Relaxed structures from a DFT study of the aqueous cleavage of the Sc-O bond of Sc(OH)F(H2O)-OSc(OH)2(H2O) (a cluster model of Sc2O3) by F⁻; 3 further explicit waters

They can include metastable forms and fragments. Learned potentials proposed many of the starting structures.

The reactants' complex (2 F, 13 H, 9 O and 2 Sc atoms, charge -1, singlet), relaxed in B3LYP-D4 in a continuum of water:
26
pbc="F F F"
O -1.501 -1.965 -0.038
Sc -1.552 -0.211 0.975
O 0.047 -1.076 2.31
O -2.681 0.757 -0.446
O -0.023 1.103 0.476
Sc 1.095 0.948 -1.354
O 1.503 2.891 -1.4
O 0.874 -1.33 -1.098
F 1.932 0.574 -3.083
F 2.26 -1.57 1.142
O -2.776 -0.067 2.527
O 2.888 0.506 -0.132
O -0.894 0.947 -2.263
H -2.18 -2.108 -0.712
H -2.576 -0.43 3.401
H 1.428 -1.598 -0.321
H -3.524 0.377 -0.73
H 1.241 3.469 -0.67
H 0.534 1.402 1.21
H -0.044 -1.625 -0.827
H 0.936 -1.292 1.882
H 3.214 1.232 0.422
H 2.74 -0.292 0.475
H -0.188 -1.843 2.854
H -1.686 0.866 -1.605
H -1.066 0.336 -2.995

The products' complex (2 F, 13 H, 9 O and 2 Sc atoms, charge -1, singlet), relaxed in B3LYP-D4 in a continuum of water:
26
pbc="F F F"
O 1.62 -0.834 -1.15
Sc 0.588 0.796 -1.78
O 2.641 1.853 -1.589
O 0.651 1.443 -3.664
O -1.194 -0.182 -1.877
Sc -1.069 -1.343 2.192
O -2.484 -0.456 3.307
O 0.359 -2.152 0.665
F 0.173 -1.663 3.681
F -1.829 -3.158 2.111
O -0.071 1.979 -0.266
O -2.221 -0.681 0.409
O 0.1 0.538 1.88
H 2.577 -0.807 -1.016
H 0.34 2.84 -0.106
H 0.118 -2.999 0.264
H 1.44 1.84 -4.057
H -3.356 -0.231 2.954
H -1.341 -0.906 -2.502
H 0.878 -1.632 -0.047
H 2.685 2.775 -1.89
H -1.816 -0.497 -0.519
H -2.905 -0.01 0.548
H 3.046 1.853 -0.707
H 1.039 0.508 2.111
H 0.03 1.122 1.047

An intermediate (2 F, 13 H, 9 O and 2 Sc atoms, charge -1, singlet), relaxed in B3LYP-D4 in a continuum of water:
26
pbc="F F F"
O -0.794 -0.713 3.63
Sc -0.139 -0.352 1.777
O 1.074 1.223 2.205
O 1.261 -1.595 0.996
O -0.998 0.758 0.242
Sc -1.084 0.237 -1.843
O 0.389 1.956 -1.953
O -2.143 -1.469 -1.417
F -0.72 -0.069 -3.758
F -2.614 1.417 -2.163
O -1.676 -1.839 1.081
O 2.213 2.059 -0.012
O 0.769 -1.032 -1.508
H -0.429 -0.235 4.387
H 1.631 1.247 2.995
H -3.095 -1.458 -1.594
H 2.191 -1.41 1.194
H 0.86 2.08 -2.791
H -0.907 1.713 0.375
H -1.518 -2.777 1.261
H -1.902 -1.76 0.083
H 1.086 1.997 -1.233
H 2.92 1.427 -0.21
H 1.813 1.739 0.859
H 0.801 -1.84 -2.04
H 1.013 -1.303 -0.563

An intermediate (2 F, 13 H, 9 O and 2 Sc atoms, charge -1, singlet), relaxed in B3LYP-D4 in a continuum of water:
26
pbc="F F F"
O -2.624 -1.102 2.884
Sc -1.573 -0.891 1.208
O -1.177 1.108 1.302
O -0.004 -2.132 1.625
O -0.249 -0.614 -0.763
Sc 1.976 0.218 -0.865
O 1.049 1.825 0.339
O 2.118 -0.822 1.093
F 2.347 -1.469 -1.771
F 3.787 0.877 -0.645
O -3.012 -1.523 -0.025
O -1.186 1.145 -2.477
O 1.426 1.318 -2.492
H -2.288 -0.902 3.768
H -1.475 1.619 2.067
H 1.291 -1.375 1.363
H 0.008 -2.619 2.46
H 0.924 2.659 -0.139
H -0.239 -1.474 -1.215
H 2.342 -0.274 1.86
H -2.894 -1.537 -0.984
H -0.749 0.004 -1.384
H -1.557 1.921 -2.031
H 0.131 1.585 0.756
H -0.201 1.339 -2.587
H 1.83 1.117 -3.349

A reactant or product on its own (1 F, 7 H, 6 O and 2 Sc atoms, singlet), relaxed in B3LYP-D4 in a continuum of water:
16
pbc="F F F"
O 1.64 -1.2 -2.056
Sc 1.354 0.301 -0.871
O 2.395 1.868 -1.293
O 1.647 -0.334 1.131
O -0.656 0.709 -0.773
Sc -1.919 0.126 0.752
O -3.377 -0.952 0.058
O -0.684 -0.93 1.917
F -2.55 1.676 1.696
H 2.375 -1.368 -2.662
H 3.114 1.994 -1.928
H 2.114 0.226 1.771
H 0.742 -0.618 1.553
H -4.328 -0.797 0.132
H -1.057 1.171 -1.527
H -0.81 -1.872 2.1
